Relaxed structures: I41/amd TiO2(101) on Fm-3m CaF2(111)

4 cells of TiO2(101) on 6 of CaF2(111), with [010] along [10-1]; the film is strained by +1.4% and −2.6% in the plane and +0.9% along its normal. The learned potential PET-MAD placed the film on the substrate, for up to three pairs of terminations. DFT then relaxed up to 6 Å on each side of the interface, with the rest of the substrate held and the rest of the film rigid, and the same atoms of each slab alone.

The strained slab of I41/amd TiO2(101) alone (96 O and 48 Ti atoms), relaxed in r2SCAN+rVV10:
144
Lattice="3.8374 0 0 0 19.9395 0 0 0 33.6" pbc="T T F"
O 2.876 2.308 6.805
O 0.958 7.293 6.805
O 2.876 12.278 6.805
O 0.958 17.263 6.805
O 0.957 0.24 7.45
O 2.876 5.225 7.45
O 0.957 10.21 7.45
O 2.876 15.195 7.45
Ti 2.876 0.704 7.637
Ti 0.957 5.689 7.637
Ti 2.876 10.674 7.637
Ti 0.957 15.659 7.637
O 0.958 3.772 8.232
O 2.876 8.757 8.232
O 0.958 13.741 8.232
O 2.876 18.726 8.232
Ti 2.877 3.453 8.264
Ti 0.958 8.438 8.264
Ti 2.877 13.423 8.264
Ti 0.958 18.408 8.264
O 2.876 1.591 9.175
O 0.957 6.576 9.175
O 2.876 11.561 9.175
O 0.957 16.545 9.175
O 2.878 3.844 10.284
O 0.959 8.829 10.284
O 2.878 13.814 10.284
O 0.959 18.799 10.284
Ti 2.88 2.092 11.063
Ti 0.962 7.077 11.063
Ti 2.88 12.062 11.063
Ti 0.962 17.047 11.063
O 0.959 1.73 11.177
O 2.877 6.715 11.177
O 0.959 11.7 11.177
O 2.877 16.685 11.177
O 2.878 0.255 11.827
O 0.959 5.239 11.827
O 2.878 10.224 11.827
O 0.959 15.209 11.827
Ti 2.877 4.929 11.944
Ti 0.958 9.914 11.944
Ti 2.877 14.899 11.944
Ti 0.958 19.884 11.944
O 2.877 3.091 12.652
O 0.958 8.076 12.652
O 2.877 13.061 12.652
O 0.958 18.046 12.652
O 0.962 0.271 13.845
O 2.881 5.256 13.845
O 0.962 10.241 13.845
O 2.881 15.226 13.845
Ti 2.886 3.417 14.549
Ti 0.967 8.402 14.549
Ti 2.886 13.387 14.549
Ti 0.967 18.372 14.549
O 0.959 3.088 14.693
O 2.878 8.073 14.693
O 0.959 13.058 14.693
O 2.878 18.043 14.693
O 2.879 1.635 15.352
O 0.961 6.62 15.352
O 2.879 11.604 15.352
O 0.961 16.589 15.352
Ti 0.958 1.306 15.493
Ti 2.877 6.291 15.493
Ti 0.958 11.276 15.493
Ti 2.877 16.261 15.493
O 2.877 4.453 16.201
O 0.958 9.438 16.201
O 2.877 14.423 16.201
O 0.958 19.407 16.201
O 0.962 1.633 17.394
O 2.881 6.618 17.394
O 0.962 11.603 17.394
O 2.881 16.588 17.394
Ti 2.886 4.779 18.098
Ti 0.967 9.764 18.098
Ti 2.886 14.749 18.098
Ti 0.967 19.734 18.098
O 0.959 4.45 18.242
O 2.878 9.435 18.242
O 0.959 14.42 18.242
O 2.878 19.405 18.242
O 2.879 2.997 18.901
O 0.961 7.982 18.901
O 2.879 12.966 18.901
O 0.961 17.951 18.901
Ti 0.958 2.668 19.042
Ti 2.877 7.653 19.042
Ti 0.958 12.638 19.042
Ti 2.877 17.622 19.042
O 0.958 0.83 19.75
O 2.877 5.815 19.75
O 0.958 10.8 19.75
O 2.877 15.784 19.75
O 0.962 2.995 20.943
O 2.881 7.98 20.943
O 0.962 12.965 20.943
O 2.881 17.95 20.943
Ti 0.967 1.157 21.647
Ti 2.886 6.141 21.647
Ti 0.967 11.126 21.647
Ti 2.886 16.111 21.647
O 2.878 0.827 21.791
O 0.959 5.812 21.791
O 2.878 10.797 21.791
O 0.959 15.782 21.791
O 2.879 4.346 22.413
O 0.96 9.331 22.413
O 2.879 14.316 22.413
O 0.96 19.301 22.413
Ti 0.964 3.991 22.532
Ti 2.883 8.976 22.532
Ti 0.964 13.96 22.532
Ti 2.883 18.945 22.532
O 0.958 2.23 23.307
O 2.876 7.215 23.307
O 0.958 12.2 23.307
O 2.876 17.185 23.307
O 0.959 4.481 24.419
O 2.878 9.466 24.419
O 0.959 14.451 24.419
O 2.878 19.436 24.419
Ti 0.958 2.621 25.331
Ti 2.877 7.606 25.331
Ti 0.958 12.59 25.331
Ti 2.877 17.575 25.331
O 2.877 2.297 25.355
O 0.958 7.282 25.355
O 2.877 12.267 25.355
O 0.958 17.252 25.355
Ti 2.877 0.389 25.951
Ti 0.959 5.374 25.951
Ti 2.877 10.359 25.951
Ti 0.959 15.344 25.951
O 0.959 0.845 26.153
O 2.878 5.83 26.153
O 0.959 10.815 26.153
O 2.878 15.799 26.153
O 0.958 3.76 26.786
O 2.877 8.744 26.786
O 0.958 13.729 26.786
O 2.877 18.714 26.786
